Relaxed structures: monolayer SnSe2 on As(01-12)

The learned potential PET-MAD placed the sheet on the contact. DFT then relaxed the sheet and the contact's outer planes.

The sheet on a slab of the contact (As96Se30Sn15), relaxed in r2SCAN+rVV10:
141
Lattice="-5.7243 -9.9147 0 13.3567 -9.9147 0 0 0 28.7388" pbc="T T F"
As 7.312 -18.167 7.089
As 2.86 -14.862 7.089
As 6.517 -14.036 7.089
As 10.175 -13.21 7.089
As -1.592 -11.557 7.089
As 2.065 -10.731 7.089
As 5.722 -9.905 7.089
As 9.38 -9.079 7.089
As -2.387 -7.426 7.089
As 1.27 -6.6 7.089
As 4.927 -5.774 7.089
As 0.475 -2.469 7.089
As 5.171 -16.954 7.202
As 8.828 -16.128 7.202
As 0.719 -13.649 7.202
As 4.376 -12.823 7.202
As 8.033 -11.997 7.202
As 11.69 -11.171 7.202
As -3.733 -10.344 7.202
As -0.076 -9.518 7.202
As 3.581 -8.692 7.202
As 7.238 -7.866 7.202
As -0.871 -5.387 7.202
As 2.786 -4.561 7.202
As 7.476 -19.014 9.63
As 5.165 -16.922 9.635
As 8.822 -16.096 9.635
As 3.023 -15.709 9.63
As 6.681 -14.883 9.63
As 10.338 -14.057 9.63
As 0.713 -13.617 9.635
As 4.37 -12.791 9.635
As -1.429 -12.405 9.63
As 8.027 -11.965 9.635
As 2.228 -11.578 9.63
As 11.684 -11.139 9.635
As 5.885 -10.752 9.63
As -3.74 -10.312 9.635
As 9.543 -9.926 9.63
As -0.083 -9.486 9.635
As 3.575 -8.66 9.635
As -2.224 -8.273 9.63
As 7.232 -7.834 9.635
As 1.433 -7.447 9.63
As 5.09 -6.621 9.63
As -0.877 -5.355 9.635
As 2.78 -4.529 9.635
As 0.638 -3.316 9.63
As 7.469 -18.982 12.724
As 3.017 -15.678 12.724
As 6.674 -14.851 12.724
As 10.331 -14.025 12.724
As -1.435 -12.373 12.724
As 2.222 -11.546 12.724
As 5.879 -10.72 12.724
As 9.536 -9.894 12.724
As -2.23 -8.241 12.724
As 1.427 -7.415 12.724
As 5.084 -6.589 12.724
As 0.632 -3.284 12.724
As 5.328 -17.77 12.774
As 8.985 -16.943 12.774
As 0.876 -14.465 12.774
As 4.533 -13.638 12.774
As 8.19 -12.812 12.774
As 11.847 -11.986 12.774
As -3.577 -11.16 12.774
As 0.081 -10.333 12.774
As 3.738 -9.507 12.774
As 7.395 -8.681 12.774
As -0.714 -6.202 12.774
As 2.943 -5.376 12.774
As 7.542 -19.452 15.189
As 5.263 -17.327 15.229
As 8.92 -16.511 15.221
As 3.083 -16.154 15.206
As 6.743 -15.329 15.204
As 10.403 -14.513 15.206
As 0.812 -14.013 15.218
As 4.468 -13.186 15.225
As -1.373 -12.845 15.183
As 8.131 -12.37 15.222
As 2.288 -12.007 15.183
As 11.793 -11.542 15.222
As 5.952 -11.188 15.2
As -3.633 -10.709 15.227
As 9.611 -10.371 15.204
As 0.017 -9.887 15.224
As 3.672 -9.069 15.218
As -2.157 -8.703 15.185
As 7.33 -8.241 15.221
As 1.499 -7.884 15.2
As 5.152 -7.067 15.209
As -0.776 -5.78 15.205
As 2.883 -4.944 15.205
As 0.699 -3.773 15.199
Se 6.647 -18.759 18.457
Se 4.745 -15.446 18.455
Se 8.565 -15.442 18.472
Se 2.851 -12.154 18.484
Se 6.652 -12.165 18.474
Se 10.459 -12.16 18.46
Se -0.97 -12.138 18.475
Se 0.93 -8.85 18.489
Se 4.752 -8.85 18.472
Se -2.893 -8.848 18.48
Se 8.564 -8.849 18.452
Se 2.833 -5.553 18.48
Se -0.978 -5.539 18.49
Se 6.649 -5.544 18.459
Se 0.922 -2.231 18.459
Sn 6.643 -16.556 20.05
Sn 10.463 -9.946 20.046
Sn 8.562 -6.645 20.045
Sn 0.931 -13.259 20.068
Sn 4.749 -13.259 20.082
Sn 8.563 -13.249 20.077
Sn -4.805 -9.949 20.057
Sn -0.981 -9.949 20.087
Sn 2.842 -9.95 20.084
Sn 6.656 -9.949 20.061
Sn -2.897 -6.64 20.073
Sn 0.932 -6.644 20.09
Sn 4.755 -6.646 20.071
Sn -0.98 -3.331 20.064
Sn 2.836 -3.337 20.056
Se 4.739 -17.658 21.625
Se 8.548 -17.66 21.631
Se 2.835 -14.368 21.639
Se 6.656 -14.365 21.644
Se 10.473 -14.35 21.646
Se -2.895 -11.057 21.639
Se 4.755 -11.049 21.648
Se 8.56 -11.041 21.636
Se 12.366 -11.044 21.63
Se -0.987 -7.743 21.65
Se 6.663 -7.747 21.636
Se 0.932 -4.428 21.642
Se 4.743 -4.438 21.636
Se 0.938 -11.058 21.651
Se 2.846 -7.747 21.652

The sheet on a slab of the contact (As120Se30Sn15), relaxed in r2SCAN+rVV10:
165
Lattice="-5.7243 -9.9147 0 13.3567 -9.9147 0 0 0 31.5767" pbc="T T F"
As 5.008 -16.107 7.171
As 8.665 -15.281 7.171
As 0.556 -12.802 7.171
As 4.213 -11.976 7.171
As 7.87 -11.15 7.171
As 11.527 -10.324 7.171
As -3.896 -9.497 7.171
As -0.239 -8.671 7.171
As 3.418 -7.845 7.171
As 7.075 -7.019 7.171
As -1.034 -4.54 7.171
As 2.623 -3.714 7.171
As 7.319 -18.199 7.352
As 2.866 -14.894 7.352
As 6.524 -14.068 7.352
As 10.181 -13.242 7.352
As -1.586 -11.589 7.352
As 2.071 -10.763 7.352
As 5.729 -9.937 7.352
As 9.386 -9.111 7.352
As -2.381 -7.458 7.352
As 1.276 -6.632 7.352
As 4.933 -5.806 7.352
As 0.481 -2.501 7.352
As 7.312 -18.167 9.833
As 2.86 -14.862 9.833
As 6.517 -14.036 9.833
As 10.175 -13.21 9.833
As -1.592 -11.557 9.833
As 2.065 -10.731 9.833
As 5.722 -9.905 9.833
As 9.38 -9.079 9.833
As -2.387 -7.426 9.833
As 1.27 -6.6 9.833
As 4.927 -5.774 9.833
As 0.475 -2.469 9.833
As 5.171 -16.954 9.864
As 8.828 -16.128 9.864
As 0.719 -13.649 9.864
As 4.376 -12.823 9.864
As 8.033 -11.997 9.864
As 11.69 -11.171 9.864
As -3.733 -10.344 9.864
As -0.076 -9.518 9.864
As 3.581 -8.692 9.864
As 7.238 -7.866 9.864
As -0.871 -5.387 9.864
As 2.786 -4.561 9.864
As 5.165 -16.922 12.515
As 8.822 -16.096 12.515
As 0.713 -13.617 12.515
As 4.37 -12.791 12.515
As 8.027 -11.965 12.515
As 11.684 -11.139 12.515
As -3.74 -10.312 12.515
As -0.083 -9.486 12.515
As 3.575 -8.66 12.515
As 7.232 -7.834 12.515
As -0.877 -5.355 12.515
As 2.78 -4.529 12.515
As 7.476 -19.014 12.722
As 3.023 -15.709 12.722
As 6.681 -14.883 12.722
As 10.338 -14.057 12.722
As -1.429 -12.405 12.722
As 2.228 -11.578 12.722
As 5.885 -10.752 12.722
As 9.543 -9.926 12.722
As -2.224 -8.273 12.722
As 1.433 -7.447 12.722
As 5.09 -6.621 12.722
As 0.638 -3.316 12.722
As 7.469 -18.982 15.512
As 5.328 -17.77 15.515
As 8.985 -16.943 15.515
As 3.017 -15.678 15.512
As 6.674 -14.851 15.512
As 0.876 -14.465 15.515
As 10.331 -14.025 15.512
As 4.533 -13.638 15.515
As 8.19 -12.812 15.515
As -1.435 -12.373 15.512
As 11.847 -11.986 15.515
As 2.222 -11.546 15.512
As -3.577 -11.16 15.515
As 5.879 -10.72 15.512
As 0.081 -10.333 15.515
As 9.536 -9.894 15.512
As 3.738 -9.507 15.515
As 7.395 -8.681 15.515
As -2.23 -8.241 15.512
As 1.427 -7.415 15.512
As 5.084 -6.589 15.512
As -0.714 -6.202 15.515
As 2.943 -5.376 15.515
As 0.632 -3.284 15.512
As 7.549 -19.48 18.042
As 5.254 -17.342 17.989
As 8.91 -16.523 17.982
As 0.805 -14.034 17.978
As 4.463 -13.201 17.982
As -1.375 -12.879 18.036
As 8.126 -12.383 17.98
As 2.285 -12.035 18.027
As 11.789 -11.559 17.982
As 5.95 -11.21 18.046
As -3.635 -10.726 17.986
As 0.016 -9.899 17.985
As 3.67 -9.079 17.981
As -2.149 -8.728 18.034
As 7.324 -8.254 17.984
As 1.507 -7.904 18.05
As -0.788 -5.793 17.969
As 2.872 -4.963 17.968
As 3.085 -16.178 18.064
As 6.742 -15.353 18.064
As 10.4 -14.536 18.069
As 9.613 -10.394 18.056
As 5.157 -7.087 18.064
As 0.697 -3.802 18.061
Se 6.662 -18.746 21.294
Se 4.764 -15.434 21.296
Se 8.584 -15.442 21.317
Se 6.673 -12.166 21.32
Se 10.478 -12.158 21.298
Se -0.953 -12.123 21.318
Se 2.87 -12.147 21.333
Se 0.937 -8.852 21.332
Se 4.757 -8.854 21.304
Se -2.881 -8.839 21.327
Se 8.574 -8.843 21.279
Se -0.962 -5.538 21.325
Se 2.847 -5.54 21.308
Se 6.665 -5.525 21.29
Se 0.94 -2.219 21.295
Sn 6.663 -16.551 22.896
Sn 0.947 -13.252 22.91
Sn 4.767 -13.256 22.928
Sn 8.582 -13.247 22.917
Sn -4.788 -9.941 22.902
Sn -0.967 -9.942 22.938
Sn 2.856 -9.944 22.926
Sn 6.673 -9.944 22.889
Sn 10.482 -9.94 22.873
Sn -2.881 -6.635 22.921
Sn 0.943 -6.636 22.916
Sn 4.769 -6.638 22.887
Sn 8.581 -6.639 22.873
Sn -0.965 -3.325 22.895
Sn 2.85 -3.327 22.889
Se 4.751 -17.658 24.461
Se 8.565 -17.656 24.483
Se 2.848 -14.364 24.478
Se 6.674 -14.356 24.491
Se 10.492 -14.339 24.488
Se -2.878 -11.057 24.485
Se 0.958 -11.055 24.499
Se 4.776 -11.04 24.486
Se 8.579 -11.031 24.466
Se 12.381 -11.04 24.465
Se -0.966 -7.733 24.495
Se 2.86 -7.732 24.479
Se 6.673 -7.739 24.458
Se 0.946 -4.421 24.472
Se 4.755 -4.435 24.466
